Relaxed structures: P63/mmc Re(10-10) on F-43m GaN(100)

5 cells of Re(10-10) on 6 of GaN(100), with [0001] along [001]; the film is strained by +1.1% and −1.9% in the plane and +0.4% along its normal. The learned potential PET-MAD placed the film on the substrate, for up to three pairs of terminations. DFT then relaxed up to 6 Å on each side of the interface, with the rest of the substrate held and the rest of the film rigid, and the same atoms of each slab alone.

The interface (Ga54N54Re50), relaxed in r2SCAN+rVV10:
158
Lattice="3.1795 3.1795 0 -9.5386 9.5386 0 0 0 44.8" pbc="T T F"
N -0.064 1.591 6.61
N -3.243 4.771 6.61
N -6.423 7.95 6.61
Ga 0.005 0.264 7.821
Ga 0.005 2.916 7.826
Ga -3.174 3.443 7.821
Ga -3.174 6.096 7.826
Ga -6.354 6.623 7.821
Ga -6.354 9.275 7.826
N -1.59 3.184 8.928
N 1.591 3.177 8.929
N -4.769 6.364 8.928
N -1.588 6.356 8.929
N -7.949 9.543 8.928
N -4.768 9.536 8.929
Ga -1.572 4.77 10.066
Ga 1.573 4.77 10.061
Ga -4.752 7.95 10.066
Ga -1.607 7.949 10.061
Ga -7.931 11.129 10.066
Ga -4.786 11.129 10.061
N 0 1.59 11.169
N -3.18 4.77 11.169
N 0.001 4.77 11.183
N -6.36 7.949 11.169
N -3.179 7.949 11.183
N -6.358 11.129 11.183
Ga 0 0 12.303
Ga -3.18 3.179 12.303
Ga 0 3.179 12.303
Ga -6.359 6.359 12.303
Ga -3.179 6.359 12.303
Ga -6.359 9.539 12.303
N -1.59 3.179 13.427
N 1.59 3.179 13.427
N -4.769 6.359 13.427
N -1.59 6.359 13.427
N -7.949 9.539 13.427
N -4.769 9.539 13.427
Ga -1.59 1.59 14.551
Ga 1.59 1.59 14.551
Ga -4.769 4.769 14.551
Ga -1.59 4.769 14.551
Ga -7.949 7.949 14.551
Ga -4.769 7.949 14.551
N 0 1.59 15.675
N -3.179 4.769 15.675
N 0 4.769 15.675
N -6.359 7.949 15.675
N -3.179 7.949 15.675
N -6.359 11.128 15.675
Ga 0 0 16.799
Ga -3.179 3.179 16.799
Ga 0 3.179 16.799
Ga -6.359 6.359 16.799
Ga -3.179 6.359 16.799
Ga -6.359 9.539 16.799
N -1.59 3.179 17.924
N 1.59 3.179 17.924
N -4.769 6.359 17.924
N -1.59 6.359 17.924
N -7.949 9.539 17.924
N -4.769 9.539 17.924
Ga -1.59 1.59 19.048
Ga 1.59 1.59 19.048
Ga -4.769 4.769 19.048
Ga -1.59 4.769 19.048
Ga -7.949 7.949 19.048
Ga -4.769 7.949 19.048
N 0 1.59 20.172
N -3.179 4.769 20.172
N 0 4.769 20.172
N -6.359 7.949 20.172
N -3.179 7.949 20.172
N -6.359 11.128 20.172
Ga -0.008 3.183 21.292
Ga 3.162 3.185 21.279
Ga -6.35 6.354 21.291
Ga -3.164 6.353 21.301
Ga -0.002 6.359 21.317
Ga -6.353 9.538 21.273
N -1.579 3.177 22.439
N 1.576 3.189 22.407
N -4.755 6.344 22.413
N -4.77 9.513 22.391
N -7.953 9.576 22.36
N -1.593 6.356 22.457
Ga -7.96 7.977 23.423
Ga 1.579 1.596 23.516
Ga -4.754 7.917 23.536
Ga -1.571 1.579 23.556
Ga -4.779 4.79 23.577
Ga -1.576 4.75 23.587
N -6.413 7.924 24.538
N -6.336 11.204 24.557
N 0.015 1.509 24.703
N -3.201 4.75 24.692
N 0.054 4.761 24.697
N -3.192 8 24.736
Ga -6.218 9.558 25.496
Ga 0.136 3.106 25.742
Ga -2.993 6.35 25.776
Ga -0.093 6.349 25.942
Ga -3.526 9.663 25.889
Ga -6.308 12.638 25.965
N -7.55 9.634 26.943
N -1.59 3.728 26.988
N -5.423 7.415 27.114
Re -1.783 5.633 27.911
Re -5.573 9.331 27.917
Re -7.556 11.403 27.978
Re 0.124 3.718 28.146
Re -3.681 7.367 28.108
Re -8.152 8.774 28.743
Re -2.415 3.026 28.758
Re -6.278 6.799 28.823
Re -0.505 1.151 28.864
Re -4.338 4.903 28.879
Re -6.545 10.364 30.278
Re 1.098 2.724 30.387
Re -0.86 4.631 30.409
Re -2.756 6.544 30.395
Re -4.694 8.436 30.38
Re -7.224 7.805 31.149
Re -9.098 9.707 31.148
Re -1.473 2.11 31.177
Re -3.396 3.969 31.159
Re -5.304 5.9 31.183
Re -7.515 11.293 32.748
Re 0.113 3.666 32.77
Re -1.81 5.57 32.785
Re -3.722 7.488 32.763
Re -5.625 9.397 32.757
Re -0.523 1.126 33.571
Re -2.431 3.034 33.571
Re -4.339 4.941 33.571
Re -6.247 6.849 33.571
Re -8.154 8.757 33.571
Re 1.065 2.715 35.177
Re -0.843 4.623 35.177
Re -2.75 6.531 35.177
Re -4.658 8.438 35.177
Re -6.566 10.346 35.177
Re -1.479 2.08 35.99
Re -3.386 3.988 35.99
Re -5.294 5.896 35.99
Re -7.202 7.803 35.99
Re -9.11 9.711 35.99
Re 0.11 3.674 37.577
Re -1.798 5.582 37.577
Re -3.705 7.49 37.577
Re -5.613 9.397 37.577
Re -7.521 11.305 37.577
Re -0.522 1.127 38.229
Re -2.43 3.034 38.229
Re -4.338 4.942 38.229
Re -6.245 6.85 38.229
Re -8.153 8.757 38.229

The strained slab of P63/mmc Re(10-10) alone (Re50), relaxed in r2SCAN+rVV10:
50
Lattice="3.1795 3.1795 0 -9.5386 9.5386 0 0 0 24" pbc="T T F"
Re 0.098 3.566 6.914
Re -1.809 5.474 6.914
Re -3.717 7.382 6.914
Re -5.625 9.289 6.914
Re -7.532 11.197 6.914
Re -0.539 1.024 7.587
Re -2.447 2.932 7.587
Re -4.354 4.84 7.587
Re -6.262 6.747 7.587
Re -8.17 8.655 7.587
Re 1.05 2.614 9.169
Re -0.858 4.521 9.169
Re -2.765 6.429 9.169
Re -4.673 8.337 9.169
Re -6.581 10.245 9.169
Re -1.493 1.978 9.995
Re -3.401 3.886 9.995
Re -5.308 5.793 9.995
Re -7.216 7.701 9.995
Re -9.124 9.609 9.995
Re 0.097 3.567 11.585
Re -1.811 5.475 11.585
Re -3.719 7.383 11.585
Re -5.627 9.291 11.585
Re -7.534 11.198 11.585
Re -0.539 1.024 12.392
Re -2.446 2.932 12.392
Re -4.354 4.839 12.392
Re -6.262 6.747 12.392
Re -8.17 8.655 12.392
Re 1.05 2.613 13.998
Re -0.858 4.521 13.998
Re -2.765 6.428 13.998
Re -4.673 8.336 13.998
Re -6.581 10.244 13.998
Re -1.494 1.978 14.811
Re -3.402 3.886 14.811
Re -5.309 5.793 14.811
Re -7.217 7.701 14.811
Re -9.125 9.609 14.811
Re 0.095 3.572 16.398
Re -1.813 5.48 16.398
Re -3.721 7.387 16.398
Re -5.628 9.295 16.398
Re -7.536 11.203 16.398
Re -0.537 1.024 17.05
Re -2.445 2.932 17.05
Re -4.353 4.84 17.05
Re -6.26 6.747 17.05
Re -8.168 8.655 17.05

The interface (Ga54N54Re50), relaxed in r2SCAN+rVV10:
158
Lattice="3.1795 3.1795 0 -9.5386 9.5386 0 0 0 44.8" pbc="T T F"
Ga -1.588 4.769 6.963
Ga -4.768 7.948 6.963
Ga -7.947 11.128 6.963
N -0.079 1.592 7.525
N -3.258 4.771 7.525
N 0.078 4.771 7.531
N -6.438 7.951 7.525
N -3.102 7.95 7.531
N -6.281 11.13 7.531
Ga -0.001 0.003 8.658
Ga -3.18 3.183 8.658
Ga 0.001 3.18 8.657
Ga -6.36 6.362 8.658
Ga -3.178 6.359 8.657
Ga -6.358 9.539 8.657
N -1.589 3.177 9.786
N 1.59 3.185 9.787
N -4.769 6.356 9.786
N -1.59 6.364 9.787
N -7.949 9.536 9.786
N -4.769 9.544 9.787
Ga -1.589 1.591 10.908
Ga 1.59 1.591 10.907
Ga -4.768 4.77 10.908
Ga -1.589 4.771 10.907
Ga -7.948 7.95 10.908
Ga -4.769 7.95 10.907
N 0 1.59 12.026
N -3.179 4.769 12.026
N 0 4.769 12.026
N -6.359 7.949 12.026
N -3.179 7.949 12.026
N -6.359 11.128 12.026
Ga 0 0 13.15
Ga -3.18 3.179 13.15
Ga 0 3.179 13.15
Ga -6.359 6.359 13.15
Ga -3.179 6.359 13.15
Ga -6.359 9.539 13.15
N -1.59 3.179 14.275
N 1.59 3.179 14.275
N -4.769 6.359 14.275
N -1.59 6.359 14.275
N -7.949 9.539 14.275
N -4.769 9.539 14.275
Ga -1.59 1.59 15.399
Ga 1.59 1.59 15.399
Ga -4.769 4.769 15.399
Ga -1.59 4.769 15.399
Ga -7.949 7.949 15.399
Ga -4.769 7.949 15.399
N 0 1.59 16.523
N -3.179 4.769 16.523
N 0 4.769 16.523
N -6.359 7.949 16.523
N -3.179 7.949 16.523
N -6.359 11.128 16.523
Ga 0 0 17.647
Ga -3.179 3.179 17.647
Ga 0 3.179 17.647
Ga -6.359 6.359 17.647
Ga -3.179 6.359 17.647
Ga -6.359 9.539 17.647
N -1.59 3.179 18.771
N 1.59 3.179 18.771
N -4.769 6.359 18.771
N -1.59 6.359 18.771
N -7.949 9.539 18.771
N -4.769 9.539 18.771
Ga -1.59 1.59 19.895
Ga 1.59 1.59 19.895
Ga -4.769 4.769 19.895
Ga -1.59 4.769 19.895
Ga -7.949 7.949 19.895
Ga -4.769 7.949 19.895
N -0.002 1.584 21.016
N -3.182 4.769 21.007
N 0.001 4.78 21.013
N -6.36 7.937 21.013
N -3.177 7.95 21.007
N -6.357 11.133 21.017
Ga -3.187 3.19 22.14
Ga 0.006 3.183 22.122
Ga -3.18 6.359 22.117
Ga -6.364 9.534 22.123
Ga -3.172 9.528 22.141
Ga 0 -0.001 22.157
N -1.58 3.218 23.233
N -4.779 9.499 23.234
N 1.57 3.171 23.261
N -4.744 6.349 23.253
N -1.614 6.369 23.252
N -7.929 9.546 23.262
Ga -1.584 1.617 24.329
Ga -4.774 11.099 24.331
Ga 1.59 1.589 24.441
Ga -4.768 4.769 24.387
Ga -1.606 4.79 24.386
Ga -4.753 7.928 24.389
N -0.063 1.532 25.483
N -3.186 4.642 25.535
N 0.014 4.951 25.469
N -6.373 7.766 25.472
N -3.17 8.075 25.536
N -6.296 11.185 25.483
Ga 0.035 3.218 26.27
Ga -6.402 9.502 26.272
Ga -3.175 6.358 26.377
Re 0.194 6.082 27.296
Re -6.547 6.629 27.297
Re -0.917 0.986 27.711
Re -5.43 11.725 27.714
Re -4.763 4.767 27.893
Re -2.172 5.379 28.549
Re -4.174 7.332 28.549
Re -7.943 11.123 28.5
Re -0.318 3.521 28.621
Re -6.028 9.187 28.621
Re -1.906 1.918 29.999
Re -9.533 9.534 30.037
Re -4.442 10.791 30.001
Re -3.796 3.81 30.084
Re -2.551 8.9 30.085
Re 0.64 2.532 30.883
Re -1.277 4.458 30.933
Re -3.172 6.356 30.884
Re -5.069 8.252 30.934
Re -6.986 10.18 30.883
Re -0.944 0.954 32.456
Re -2.847 2.852 32.48
Re -4.763 4.766 32.48
Re -6.678 6.68 32.48
Re -5.402 11.757 32.456
Re -0.312 3.493 33.285
Re -2.22 5.401 33.285
Re -4.127 7.309 33.285
Re -6.035 9.216 33.285
Re -7.943 11.124 33.285
Re -1.903 1.903 34.891
Re -3.81 3.811 34.891
Re -5.718 5.718 34.891
Re -7.626 7.626 34.891
Re -9.534 9.534 34.891
Re 0.641 2.54 35.704
Re -1.267 4.447 35.704
Re -3.175 6.355 35.704
Re -5.082 8.263 35.704
Re -6.99 10.171 35.704
Re -0.95 0.954 37.291
Re -2.858 2.862 37.291
Re -4.766 4.77 37.291
Re -6.673 6.677 37.291
Re -8.581 8.585 37.291
Re -0.31 3.494 37.944
Re -2.218 5.402 37.944
Re -4.126 7.309 37.944
Re -6.034 9.217 37.944
Re -7.941 11.125 37.944
